Relaxed point defects in CaSnTi2O6 (Pmc21)

Each is one defect in a periodic cell, named by the atoms that it adds and removes. Nearby atoms may have rearranged, and its site needn't be the most stable one. Unless it was free, the lattice is the bulk crystal's, which may come from another functional.

One O vacancy (Ca8O47Sn8Ti16, charge +2), loosely relaxed in r2SCAN:
79
Lattice="-7.7036 5.5159 -5.6221 -7.7036 5.5159 5.6221 7.7036 5.5159 -5.6221" pbc="T T T"
O -2.03 11.223 -9.622
Ti 1.852 9.524 -8.701
Ti -1.847 9.639 -8.609
O -3.84 9.541 -8.294
O 0.056 10.034 -8.256
O -1.623 8.124 -7.157
O 1.632 8.258 -7.117
O -5.66 10.813 -6.841
O -2.029 10.84 -6.813
Sn -3.816 9.784 -6.053
Ca -0.102 9.567 -5.865
Ti -5.833 6.917 -5.807
Ti -1.895 6.907 -5.798
Ti 1.868 6.953 -5.799
Ti -5.838 12.416 -5.833
O -7.714 6.551 -5.551
O -7.699 12.038 -5.559
O 0.001 6.583 -5.548
O 3.856 7.138 -5.466
O -3.832 12.463 -5.506
O -3.862 6.95 -5.438
O -9.331 8.455 -4.37
O -6.159 13.895 -4.407
O -6.12 8.405 -4.344
O -1.608 8.401 -4.342
O 1.572 8.431 -4.329
O -9.264 13.945 -4.338
O -2.026 5.679 -3.99
O 2.063 5.711 -3.997
O -9.72 11.22 -3.985
O -5.668 11.191 -4.023
O -2 11.196 -4.018
O -5.712 5.681 -3.932
Sn 3.886 6.809 -3.253
Sn -3.834 12.21 -3.291
Sn -3.87 6.667 -3.216
Ca -7.693 6.894 -3.094
Ca -0.014 6.913 -3.112
Ca -7.716 12.371 -3.126
Ti -1.828 4.102 -3.004
Ti -9.551 9.633 -2.979
Ti -5.833 9.617 -3.007
Ti -1.877 9.609 -2.99
Ti 1.846 9.658 -3.001
Ti 1.902 4.224 -2.908
O 0.001 4.505 -2.715
O -11.554 9.598 -2.676
O -3.849 9.599 -2.67
O -7.694 10.005 -2.708
O -0.016 9.998 -2.703
O -3.915 4.168 -2.599
O 1.608 8.113 -1.551
O -1.663 2.647 -1.515
O 1.594 2.597 -1.549
O -9.284 8.123 -1.537
O -6.069 8.136 -1.506
O -1.617 8.118 -1.534
O -13.381 10.837 -1.167
O -9.744 10.844 -1.181
O -5.648 10.923 -1.19
O -2.062 10.863 -1.187
O -2.011 5.282 -1.128
Sn -3.856 9.804 -0.464
Sn -3.7 4.132 -0.423
Sn -11.569 9.777 -0.449
Ca 0.012 4.126 -0.287
Ca -0.017 9.645 -0.327
Ca -7.73 9.732 -0.309
Ti -1.855 1.38 -0.163
Ti -9.523 6.892 -0.195
Ti -1.873 6.9 -0.176
O -7.589 6.434 -0.039
Ti -5.833 7.174 0.043
O -3.883 6.955 0.139
O -9.241 8.387 1.274
O -6.201 8.471 1.266
O -5.701 5.727 1.624
Sn -3.823 6.688 2.414
Ca -7.735 6.869 2.566

One Ca vacancy (Ca7O48Sn8Ti16, charge -2), loosely relaxed in r2SCAN:
79
Lattice="-7.7036 5.5159 -5.6221 -7.7036 5.5159 5.6221 7.7036 5.5159 -5.6221" pbc="T T T"
O -2.035 11.178 -9.606
Ti -1.863 9.615 -8.601
Ti 1.864 9.614 -8.602
O -3.826 9.516 -8.28
O -0.001 10.043 -8.299
O -1.552 8.11 -7.139
O 1.55 8.108 -7.139
O -5.577 10.924 -6.901
O -2.053 10.841 -6.772
Sn -3.88 9.809 -6.087
Ca -0.001 9.65 -5.916
Ti -1.856 6.89 -5.792
Ti 1.858 6.889 -5.792
Ti -5.866 6.98 -5.815
Ti -5.861 12.389 -5.82
O -7.704 12.151 -5.581
O 0 6.504 -5.467
O -7.703 6.555 -5.524
O -3.841 6.955 -5.493
O 3.84 6.956 -5.493
O -3.843 12.52 -5.444
O -9.434 8.309 -4.262
O -5.972 8.308 -4.262
O -1.575 8.431 -4.334
O 1.574 8.432 -4.334
O -9.284 13.924 -4.325
O -6.125 13.924 -4.326
O -5.669 5.662 -3.983
O -2.07 5.692 -4.002
O 2.069 5.694 -4.001
O -9.727 11.203 -4.019
O -5.681 11.204 -4.017
O -2.034 11.227 -3.961
Sn -3.885 6.754 -3.274
Sn 3.885 6.754 -3.273
Sn -3.856 12.268 -3.255
Ca -7.703 12.365 -3.16
Ca -7.702 6.897 -3.12
Ca 0.002 6.897 -3.084
Ti -1.828 4.13 -2.96
Ti 1.83 4.128 -2.962
Ti -9.558 9.625 -3.019
Ti -5.848 9.625 -3.02
Ti -1.863 9.636 -2.969
Ti 1.865 9.635 -2.97
O -0.001 4.52 -2.811
O -3.881 3.998 -2.656
O -7.704 9.971 -2.712
O 0 10.038 -2.703
O -11.554 9.599 -2.644
O -3.856 9.597 -2.644
O -1.673 2.583 -1.601
O 1.673 2.582 -1.602
O -9.279 8.119 -1.514
O -6.13 8.117 -1.514
O -1.603 8.154 -1.535
O 1.601 8.154 -1.535
O -2.131 5.408 -1.28
O -9.709 10.846 -1.186
O -5.7 10.844 -1.186
O -5.652 5.322 -1.149
O -13.391 10.859 -1.149
O -2.018 10.858 -1.149
Sn -3.825 4.288 -0.464
Sn -11.572 9.846 -0.431
Sn -3.834 9.844 -0.432
Ca -7.704 9.636 -0.289
Ca 0 9.637 -0.292
Ti -1.836 1.463 -0.192
Ti -9.574 6.922 -0.158
Ti -5.832 6.92 -0.159
Ti -1.841 6.872 -0.197
O -7.704 6.51 0.116
O -3.863 7.005 0.176
O -9.284 8.422 1.278
O -6.124 8.422 1.278
O -5.672 5.713 1.661
Sn -3.846 6.749 2.365
Ca -7.704 6.904 2.507

One Ti vacancy (Ca8O48Sn8Ti15, charge -4), loosely relaxed in r2SCAN:
79
Lattice="-7.7036 5.5159 -5.6221 -7.7036 5.5159 5.6221 7.7036 5.5159 -5.6221" pbc="T T T"
O -2.028 11.198 -9.577
Ti -1.823 9.61 -8.582
Ti 1.925 9.641 -8.619
O -3.856 9.566 -8.257
O 0 10.022 -8.303
O 1.565 8.1 -7.178
O -1.584 8.118 -7.133
O -5.657 10.82 -6.808
O -2.031 10.834 -6.764
Sn -3.841 9.799 -6.068
Ca -0.009 9.616 -5.94
Ti -5.853 6.936 -5.824
Ti 1.839 6.946 -5.754
Ti -1.925 6.881 -5.747
Ti -5.762 12.401 -5.747
O -7.708 6.466 -5.566
O -3.844 7.003 -5.566
O -7.746 12.05 -5.581
O -3.826 12.55 -5.614
O 0.016 6.502 -5.53
O 3.879 7.041 -5.404
O -6.027 8.21 -4.44
O -9.225 8.389 -4.363
O -1.508 8.44 -4.354
O -6.158 14.021 -4.4
O 1.554 8.45 -4.336
O -9.275 13.924 -4.332
O -5.735 11.399 -4.159
O -1.984 5.697 -4.035
O -9.799 11.198 -4.038
O -2.035 11.235 -3.994
O -5.68 5.706 -3.917
O 2.039 5.727 -3.947
Sn 3.886 6.733 -3.228
Sn -4.43 7.475 -3.187
Ti -1.911 4.196 -3.052
Ca -7.7 6.931 -3.149
Ca -0.008 6.882 -3.093
Ca -7.658 12.349 -3.145
Ti 1.831 4.13 -2.99
Ti -9.5 9.637 -2.976
Ti -1.787 9.661 -3.006
Sn -4.062 11.873 -3.041
Ti 1.896 9.597 -2.9
O 0 4.516 -2.668
O -3.723 9.651 -2.668
O -7.81 10.074 -2.736
O 0.014 10.111 -2.659
O -3.845 3.924 -2.64
O -11.585 9.521 -2.605
O 1.543 2.584 -1.596
O -1.575 8.138 -1.552
O 1.519 8.128 -1.581
O -1.564 2.606 -1.521
O -6.114 7.899 -1.532
O -9.227 8.094 -1.533
O -2.06 5.335 -1.222
O -9.77 10.847 -1.173
O -5.65 5.223 -1.118
O -13.349 10.76 -1.116
O -2.055 10.84 -1.128
O -5.57 10.924 -1.09
Sn -3.805 4.248 -0.456
Ca -7.538 9.636 -0.499
Sn -3.877 9.755 -0.493
Sn -11.556 9.814 -0.377
Ca 0.007 9.628 -0.298
Ti -1.858 1.418 -0.179
Ca 0.106 4.147 -0.178
Ti -1.859 6.893 -0.213
Ti -5.855 6.803 -0.119
Ti -9.586 6.936 -0.123
O -7.704 6.45 0.168
O -3.868 6.972 0.151
O -9.231 8.441 1.248
O -6.14 8.449 1.248
O -5.641 5.71 1.711
Sn -3.835 6.735 2.361
Ca -7.743 6.943 2.514

One Ti vacancy (Ca8O48Sn8Ti15, charge -3, atomic moments summing to 0.8 μB), loosely relaxed in r2SCAN:
79
Lattice="-7.7036 5.5159 -5.6221 -7.7036 5.5159 5.6221 7.7036 5.5159 -5.6221" pbc="T T T"
O -2.032 11.188 -9.594
Ti -1.817 9.605 -8.581
O -3.86 9.575 -8.266
O 0.01 10.024 -8.307
O 1.575 8.091 -7.19
O -1.605 8.138 -7.113
O -5.671 10.834 -6.817
O -2.02 10.854 -6.78
Sn -3.831 9.825 -6.091
Ti -5.878 6.93 -5.851
Ca -0.01 9.622 -5.937
Ti 1.839 6.925 -5.767
Ti -5.771 12.396 -5.755
Ti -1.925 6.895 -5.719
O -7.703 6.43 -5.555
O -7.741 12.078 -5.581
O -3.823 12.537 -5.592
O 0.006 6.495 -5.542
O 3.88 7.035 -5.421
O -3.867 7.113 -5.427
O -6.106 8.275 -4.469
O -9.233 8.379 -4.363
O -6.125 14.076 -4.398
O -1.479 8.436 -4.343
O 1.563 8.448 -4.342
O -9.275 13.919 -4.327
O -5.754 11.419 -4.152
O -2.002 5.711 -4.011
O 2.036 5.727 -3.963
O -9.795 11.198 -4.038
O -2.024 11.207 -4.002
O -5.625 5.794 -3.802
Sn -4.583 7.629 -3.271
Sn 3.887 6.722 -3.234
Ca -7.737 6.908 -3.14
Ca 0 6.869 -3.087
Sn -4.065 11.882 -3.066
Ca -7.667 12.347 -3.132
Ti -5.76 4.126 -2.965
Ti 1.832 4.127 -3.009
Ti -1.914 4.197 -3.049
Ti -9.506 9.629 -2.979
Ti -1.75 9.648 -3
Ti 1.912 9.583 -2.916
O 0 4.504 -2.682
O -3.75 9.525 -2.71
O -7.825 10.076 -2.705
O 0.033 10.11 -2.651
O -3.837 3.891 -2.619
O -11.584 9.518 -2.605
O 1.536 2.569 -1.613
O -5.985 7.859 -1.611
O -1.589 8.122 -1.561
O 1.533 8.144 -1.579
O -1.562 2.584 -1.515
O -9.239 8.113 -1.528
O -2.05 5.321 -1.211
O -2.084 10.819 -1.163
O -9.829 10.892 -1.162
O -5.636 5.186 -1.075
O -13.312 10.786 -1.097
O -5.563 10.903 -1.099
Ca -7.539 9.625 -0.487
Sn -3.88 9.731 -0.467
Sn -3.775 4.195 -0.431
Sn -11.547 9.775 -0.367
Ca 0.004 9.6 -0.298
Ti -1.863 1.391 -0.184
Ca 0.085 4.161 -0.19
Ti -1.864 6.884 -0.21
Ti -5.82 6.768 -0.117
Ti -9.588 6.942 -0.125
O -7.686 6.487 0.127
O -3.857 6.98 0.149
O -9.237 8.44 1.248
O -6.127 8.457 1.221
O -5.637 5.718 1.703
Sn -3.821 6.729 2.376
Ca -7.745 6.946 2.49

One Sn vacancy (Ca8O48Sn7Ti16, charge -2), loosely relaxed in r2SCAN:
79
Lattice="-7.7036 5.5159 -5.6221 -7.7036 5.5159 5.6221 7.7036 5.5159 -5.6221" pbc="T T T"
O -2.042 11.208 -9.636
Ti -1.861 9.639 -8.629
Ti 1.863 9.614 -8.591
O -3.855 9.576 -8.308
O -0.005 10.03 -8.323
O -1.582 8.13 -7.153
O 1.58 8.126 -7.147
O -5.677 10.848 -6.806
O -2.031 10.849 -6.806
Sn -3.852 9.815 -6.076
Ti 1.923 6.795 -5.861
Ti 5.782 6.794 -5.861
Ca 0.017 9.637 -5.9
Ti -5.861 6.933 -5.774
Ti -1.841 6.932 -5.772
Ti -5.852 12.413 -5.786
O -7.708 6.522 -5.508
O 0.002 6.523 -5.509
O 3.85 7.078 -5.479
O -7.713 12.046 -5.516
O -3.855 6.989 -5.434
O -3.853 12.464 -5.448
O -9.283 13.948 -4.359
O -9.298 8.423 -4.332
O -6.127 8.417 -4.327
O -1.58 8.416 -4.327
O 1.591 8.424 -4.333
O -6.134 13.937 -4.335
O -5.666 5.693 -3.955
O -2.042 5.692 -3.957
O 2.039 5.694 -4.014
O -9.75 11.231 -3.975
O -5.698 11.211 -3.99
O -2.008 11.21 -3.991
Sn 3.852 6.751 -3.313
Sn -3.852 6.747 -3.247
Sn -3.852 12.165 -3.218
Ca -7.713 6.913 -3.128
Ca 0.009 6.913 -3.128
Ca -7.693 12.379 -3.1
Ti -1.858 4.1 -2.969
Ti 1.866 4.123 -3.009
Ti -9.549 9.628 -2.992
Ti 1.844 9.628 -2.994
O -3.854 9.537 -2.868
Ti -5.761 9.626 -2.921
Ti -1.944 9.627 -2.922
O 0.002 4.514 -2.702
O -7.726 10.003 -2.719
O 0.018 10.002 -2.72
O -3.854 4.026 -2.627
O -11.558 9.587 -2.631
O -6.154 8.109 -1.555
O -1.551 8.108 -1.555
O -1.583 2.61 -1.526
O 1.578 2.613 -1.532
O -9.297 8.122 -1.515
O 1.589 8.122 -1.516
O -5.731 10.847 -1.252
O -1.975 10.846 -1.253
O -5.66 5.341 -1.15
O -2.046 5.341 -1.152
O -13.37 10.859 -1.145
O -9.745 10.86 -1.145
Sn -3.851 4.266 -0.42
Sn -11.557 9.815 -0.44
Ca -0.017 4.12 -0.278
Ca -7.695 9.657 -0.321
Ca -0.009 9.658 -0.321
Ti -9.556 6.897 -0.163
Ti -5.816 6.945 -0.182
Ti -1.887 6.945 -0.181
O -7.696 6.531 0.106
O -3.853 7.048 0.173
O -9.275 8.421 1.286
O -6.124 8.433 1.263
O -5.66 5.717 1.648
Sn -3.851 6.722 2.388
Ca -7.713 6.865 2.52

One interstitial O atom (Ca8O49Sn8Ti16, charge -2), loosely relaxed in r2SCAN:
81
Lattice="-7.7036 5.5159 -5.6221 -7.7036 5.5159 5.6221 7.7036 5.5159 -5.6221" pbc="T T T"
O -2.038 11.161 -9.599
Ti -1.904 9.606 -8.614
Ti 1.903 9.605 -8.613
O -0.002 9.932 -8.366
O -3.851 9.493 -8.26
O -1.576 8.102 -7.166
O 1.574 8.102 -7.166
O -5.685 10.857 -6.843
O -2.001 10.851 -6.817
Sn -3.873 9.849 -6.075
Ca -0.001 9.63 -5.949
Ti -1.865 6.876 -5.816
Ti 1.867 6.876 -5.815
Ti -5.845 6.975 -5.779
Ti -5.841 12.454 -5.825
O -7.704 12.084 -5.582
O 0.001 6.538 -5.497
O -3.81 6.862 -5.53
O 3.811 6.867 -5.527
O -3.858 12.397 -5.484
O -7.704 6.633 -5.443
O -1.594 8.414 -4.353
O 1.593 8.416 -4.353
O -9.311 13.916 -4.375
O -6.098 13.917 -4.375
O -5.547 8.23 -4.272
O -5.669 5.645 -3.975
O -2.01 5.662 -4.042
O 2.01 5.662 -4.041
O -9.665 11.164 -4.023
O -5.741 11.165 -4.021
O -1.988 11.226 -4.011
O -7.702 9.036 -3.914
Sn -4.013 6.984 -3.319
Sn 4.009 6.984 -3.316
Sn -3.885 12.105 -3.24
Ca -7.705 6.814 -3.086
Ca 0.001 6.884 -3.132
Ca -7.704 12.538 -3.148
Ti -1.912 4.152 -3.034
Ti 1.912 4.151 -3.033
Ti -1.856 9.642 -3.002
Ti 1.856 9.641 -3.001
Ti -9.284 9.656 -2.967
Ti -6.121 9.656 -2.967
O -0.001 4.478 -2.804
O -11.629 9.659 -2.669
O -3.778 9.657 -2.668
O 0 10.036 -2.697
O -3.855 3.979 -2.638
O -7.703 10.467 -2.196
O -1.573 8.134 -1.556
O 1.57 8.133 -1.555
O -1.571 2.639 -1.512
O 1.57 2.638 -1.511
O -9.241 8.131 -1.549
O -6.166 8.13 -1.548
O -5.705 5.333 -1.194
O -2.019 5.342 -1.221
O -9.811 10.832 -1.198
O -5.596 10.831 -1.196
O -13.426 10.864 -1.144
O -1.985 10.863 -1.144
Sn -3.833 4.333 -0.453
Sn -11.589 9.869 -0.453
Sn -3.82 9.867 -0.452
Ca 0.001 4.228 -0.445
Ca -0.001 9.7 -0.304
Ti -1.86 1.459 -0.158
Ti -9.562 6.916 -0.178
Ti -5.846 6.915 -0.178
Ti -1.862 6.938 -0.203
Ca -7.705 9.673 -0.086
O -7.705 6.525 0.078
O -3.848 6.878 0.137
O -9.302 8.389 1.272
O -6.107 8.389 1.272
O -2.154 2.712 1.352
O -5.718 5.71 1.612
Sn -3.818 6.586 2.382
Ca -7.704 6.913 2.505

One interstitial Ca atom (Ca9O48Sn8Ti16, charge +2), loosely relaxed in r2SCAN:
81
Lattice="-7.7036 5.5159 -5.6221 -7.7036 5.5159 5.6221 7.7036 5.5159 -5.6221" pbc="T T T"
O -1.945 11.322 -9.575
Ti -1.791 9.727 -8.665
Ti 1.839 9.672 -8.579
O 0 10.069 -8.24
O -1.544 8.07 -7.166
O 1.625 8.158 -7.131
Sn -3.853 8.326 -7.071
O -5.573 10.876 -6.741
O -2.129 10.876 -6.742
Ca -0.038 9.675 -5.879
Ti 1.935 6.946 -5.77
Ti -5.813 12.432 -5.806
Ti -5.977 6.828 -5.704
Ti -1.726 6.829 -5.705
O -7.754 6.55 -5.487
O 0.05 6.552 -5.486
O -7.686 12.079 -5.536
O -3.852 6.699 -5.414
O 3.852 6.964 -5.399
O -3.851 12.601 -5.371
Ca -3.85 10.232 -5.11
O -6.013 8.492 -4.356
O -1.692 8.495 -4.357
O -9.228 14.012 -4.363
O -9.258 8.466 -4.346
O 1.556 8.467 -4.347
O -6.126 13.979 -4.298
O 1.943 5.809 -3.954
O -9.677 11.255 -3.965
O -5.75 5.756 -3.933
O -1.954 5.756 -3.933
O -5.622 11.253 -3.949
O -2.082 11.255 -3.947
Sn -3.852 6.763 -3.194
O 3.849 4.255 -3.102
Sn 3.852 6.611 -3.085
Ca -7.685 12.435 -3.095
Sn -3.847 12.578 -3.118
Ti -1.836 4.159 -2.955
Ti 1.792 4.212 -3.045
Ca -7.702 6.936 -3.04
Ca -0.001 6.937 -3.041
Ti -9.522 9.59 -2.95
Ti 1.821 9.59 -2.95
Ti -5.842 9.666 -2.914
Ti -1.859 9.665 -2.913
O -3.852 4.077 -2.672
O -3.852 9.521 -2.743
O -11.555 9.801 -2.687
O -7.695 10.029 -2.705
O -0.008 10.028 -2.705
O 0 4.555 -2.615
O -9.3 8.151 -1.555
O 1.599 8.151 -1.554
O -1.626 2.641 -1.509
O 1.546 2.556 -1.543
O -6.114 8.15 -1.525
O -1.59 8.15 -1.526
O -5.652 5.368 -1.156
O -2.053 5.369 -1.156
O -5.643 10.866 -1.151
O -2.062 10.866 -1.15
O -13.446 10.827 -1.121
O -9.665 10.826 -1.122
Sn -3.852 4.317 -0.439
Sn -3.852 9.762 -0.409
Ca 0.039 4.16 -0.256
Ca -7.695 9.64 -0.284
Ca -0.008 9.639 -0.283
Sn -11.555 9.919 -0.338
Ti -9.591 6.917 -0.184
Ti -5.872 6.929 -0.155
Ti -1.83 6.928 -0.154
Ti -1.934 1.43 -0.147
O -7.721 6.563 0.089
O -3.852 6.942 0.232
O -9.283 8.463 1.325
O -6.181 8.497 1.258
O -5.73 5.74 1.659
Sn -3.852 6.392 2.264
Ca -7.72 6.919 2.527

One interstitial Ti atom (Ca8O48Sn8Ti17, charge +4), loosely relaxed in r2SCAN:
81
Lattice="-7.7036 5.5159 -5.6221 -7.7036 5.5159 5.6221 7.7036 5.5159 -5.6221" pbc="T T T"
O -2.01 11.17 -9.648
Ti 1.793 9.55 -8.646
Ti -1.855 9.626 -8.61
O -3.864 9.649 -8.275
O 0.008 10.002 -8.303
O -1.582 8.093 -7.168
O 1.593 8.139 -7.132
O -5.75 10.838 -6.829
O -1.98 10.839 -6.831
Sn -3.865 10.193 -6.208
Ti -5.858 6.837 -5.864
Ti -1.874 6.84 -5.863
Ca -0.046 9.604 -5.901
Ti 1.828 6.934 -5.77
Ti -5.966 12.438 -5.803
O -3.865 7.037 -5.558
O -7.689 6.566 -5.508
O -0.042 6.566 -5.505
O 3.838 6.887 -5.494
O -3.865 12.345 -5.544
O -9.314 8.368 -4.359
O 1.587 8.368 -4.36
O -6.191 13.857 -4.374
O -5.803 8.423 -4.313
O -1.925 8.424 -4.312
O -9.29 13.911 -4.34
Ti -3.867 8.396 -4.25
O -5.66 5.578 -4.043
O -2.071 5.58 -4.039
O 1.983 5.653 -4.024
O -9.86 11.156 -4.04
O -5.724 11.225 -3.959
O -2.007 11.225 -3.963
Sn 3.837 6.699 -3.269
Sn -3.866 12.299 -3.31
Ca -7.675 6.866 -3.079
Ca -0.055 6.863 -3.075
Ca -7.793 12.394 -3.13
Ti -1.818 4.032 -3.019
Ti 1.832 4.107 -2.988
Ti -9.657 9.601 -3.02
Ti 1.929 9.601 -3.021
Sn -3.861 6.166 -2.757
Ti -5.955 9.78 -2.83
Ti -1.774 9.779 -2.836
O -7.771 9.989 -2.779
O 0.041 9.987 -2.78
O -3.866 3.998 -2.702
O -0.034 4.484 -2.679
O -3.864 9.527 -2.724
O -11.568 9.42 -2.643
O -1.622 2.626 -1.51
O 1.555 2.575 -1.547
O -9.266 8.116 -1.531
O 1.535 8.115 -1.533
O -6.156 8.157 -1.522
O -1.577 8.158 -1.52
O -5.454 5.424 -1.274
O -2.279 5.426 -1.274
O -13.354 10.807 -1.229
O -9.783 10.809 -1.227
O -5.724 10.83 -1.195
O -2.007 10.833 -1.197
Sn -3.866 4.105 -0.358
Sn -11.567 9.688 -0.424
Ca 0.022 4.088 -0.277
Ca -7.748 9.66 -0.252
Ca 0.016 9.659 -0.257
Sn -3.863 9.878 -0.305
Ti -1.857 1.418 -0.15
Ti -9.467 6.924 -0.18
Ti -5.808 6.975 -0.174
Ti -1.923 6.975 -0.171
O -7.652 6.452 0.057
O -0.079 6.453 0.058
O -3.866 7.18 0.156
O -9.242 8.341 1.251
O -6.145 8.395 1.281
O -5.575 5.64 1.582
Sn -3.865 6.809 2.378
Ca -7.64 6.875 2.491

One interstitial Ti atom (Ca8O48Sn8Ti17, charge +5, atomic moments summing to 0.8 μB), loosely relaxed in r2SCAN:
81
Lattice="-7.7036 5.5159 -5.6221 -7.7036 5.5159 5.6221 7.7036 5.5159 -5.6221" pbc="T T T"
O -2.013 11.167 -9.641
Ti 1.781 9.51 -8.621
Ti -1.853 9.622 -8.61
O -3.865 9.634 -8.251
O 0.019 10.014 -8.302
O -1.569 8.078 -7.182
O 1.592 8.159 -7.124
O -5.754 10.811 -6.806
O -1.977 10.812 -6.806
Sn -3.865 10.234 -6.228
Ti -5.854 6.84 -5.874
Ti -1.876 6.84 -5.874
Ca -0.064 9.592 -5.877
Ti 1.821 6.93 -5.759
Ti -5.991 12.438 -5.799
O -3.865 7.054 -5.57
O -7.676 6.562 -5.487
O -0.055 6.56 -5.486
O 3.838 6.889 -5.487
O -3.866 12.321 -5.545
O -9.324 8.361 -4.358
O 1.595 8.361 -4.36
O -6.201 13.869 -4.38
O -5.799 8.442 -4.329
Ti -3.863 8.398 -4.266
O -1.927 8.441 -4.329
O -9.284 13.916 -4.344
O -5.598 5.603 -4.006
O -2.133 5.602 -4.006
O 1.986 5.652 -4.017
O -5.738 11.238 -3.965
O -1.994 11.237 -3.967
Sn 3.838 6.717 -3.263
Sn -3.866 12.296 -3.292
Ca -7.667 6.872 -3.064
Ca -0.064 6.871 -3.064
Ca -7.813 12.374 -3.135
Ti -1.809 3.994 -2.998
Ti 1.828 4.106 -2.988
Ti -9.655 9.599 -3.023
Ti 1.927 9.6 -3.025
Sn -3.866 6.089 -2.822
Ti -5.952 9.789 -2.833
Ti -1.776 9.79 -2.834
O -7.77 9.978 -2.786
O 0.041 9.979 -2.787
O -3.867 3.949 -2.714
O -0.046 4.496 -2.68
O -3.864 9.516 -2.721
O -11.568 9.401 -2.644
O 1.543 2.563 -1.56
O -1.622 2.645 -1.5
O -9.27 8.104 -1.534
O 1.538 8.104 -1.536
O -6.137 8.166 -1.529
O -1.593 8.167 -1.528
O -5.368 5.477 -1.31
O -2.362 5.477 -1.312
O -13.351 10.796 -1.219
O -9.786 10.795 -1.219
O -5.726 10.843 -1.193
O -2.004 10.845 -1.195
Sn -11.569 9.66 -0.441
Sn -3.864 4.113 -0.334
Ca 0.04 4.075 -0.255
Ca -7.74 9.663 -0.266
Ca 0.01 9.663 -0.268
Sn -3.864 9.885 -0.3
Ti -9.443 6.922 -0.176
Ti -5.787 7.001 -0.175
Ti -1.944 7 -0.176
Ti -1.85 1.414 -0.137
O -7.634 6.451 0.036
O -0.097 6.451 0.036
O -3.865 7.219 0.169
O -9.234 8.352 1.244
O -6.15 8.401 1.278
O -5.566 5.634 1.572
O -2.164 5.632 1.572
Sn -3.864 6.802 2.386
Ca -7.62 6.858 2.486

One interstitial Ti atom (Ca8O48Sn8Ti17, charge +3, atomic moments summing to 0.9 μB), loosely relaxed in r2SCAN:
81
Lattice="-7.7036 5.5159 -5.6221 -7.7036 5.5159 5.6221 7.7036 5.5159 -5.6221" pbc="T T T"
O -2.007 11.177 -9.639
Ti 1.786 9.544 -8.638
Ti -1.85 9.626 -8.612
O -3.865 9.655 -8.272
O 0.008 10.016 -8.291
O -1.581 8.102 -7.177
O 1.582 8.144 -7.139
O -5.749 10.842 -6.829
O -1.981 10.843 -6.83
Sn -3.865 10.203 -6.213
Ca -0.049 9.6 -5.878
Ti -5.845 6.876 -5.843
Ti -1.885 6.877 -5.845
Ti 1.813 6.93 -5.771
Ti -5.969 12.444 -5.799
O -3.865 6.98 -5.575
O -7.782 11.965 -5.554
O -3.865 12.348 -5.55
O -7.684 6.56 -5.51
O -0.048 6.56 -5.508
O 3.837 6.86 -5.499
O -9.341 8.367 -4.361
O 1.611 8.366 -4.362
O -6.202 13.859 -4.372
O -5.849 8.389 -4.349
Ti -3.868 8.389 -4.254
O -1.885 8.389 -4.349
O -9.276 13.917 -4.343
O -5.658 5.58 -4.024
O -2.072 5.579 -4.022
O 1.979 5.66 -4.016
O -9.861 11.172 -4.036
O -5.706 11.216 -3.975
O -2.024 11.216 -3.977
Sn 3.838 6.736 -3.279
Sn -3.865 12.3 -3.312
Ca -7.674 6.882 -3.09
Ca -0.058 6.88 -3.089
Ca -7.783 12.37 -3.115
Ti -1.811 4.028 -3.012
Ti 1.826 4.108 -2.989
Ti -9.634 9.618 -3.006
Ti 1.906 9.618 -3.006
Sn -3.863 6.169 -2.754
Ti -5.904 9.747 -2.847
Ti -1.826 9.747 -2.848
O -7.762 9.967 -2.817
O 0.032 9.966 -2.817
O -3.866 4.012 -2.695
O -0.034 4.498 -2.667
O -3.865 9.539 -2.696
O -11.568 9.409 -2.646
O 1.555 2.586 -1.555
O -1.611 2.63 -1.516
O -9.253 8.109 -1.532
O -6.151 8.138 -1.529
O -1.581 8.139 -1.529
O 1.522 8.108 -1.533
O -5.443 5.421 -1.26
O -2.288 5.422 -1.26
O -13.368 10.808 -1.229
O -9.769 10.809 -1.228
O -5.746 10.825 -1.188
O -1.985 10.826 -1.189
Sn -11.568 9.73 -0.442
Sn -3.864 4.087 -0.345
Ca 0.025 4.083 -0.254
Ca -7.747 9.675 -0.284
Ca 0.017 9.674 -0.286
Sn -3.866 9.927 -0.291
Ti -9.464 6.928 -0.175
Ti -5.803 6.974 -0.164
Ti -1.926 6.975 -0.162
Ti -1.84 1.413 -0.149
O -7.651 6.449 0.068
O -3.865 7.181 0.162
O -9.232 8.343 1.253
O -6.157 8.4 1.279
O -5.573 5.656 1.587
Sn -3.865 6.798 2.388
Ca -7.648 6.852 2.508
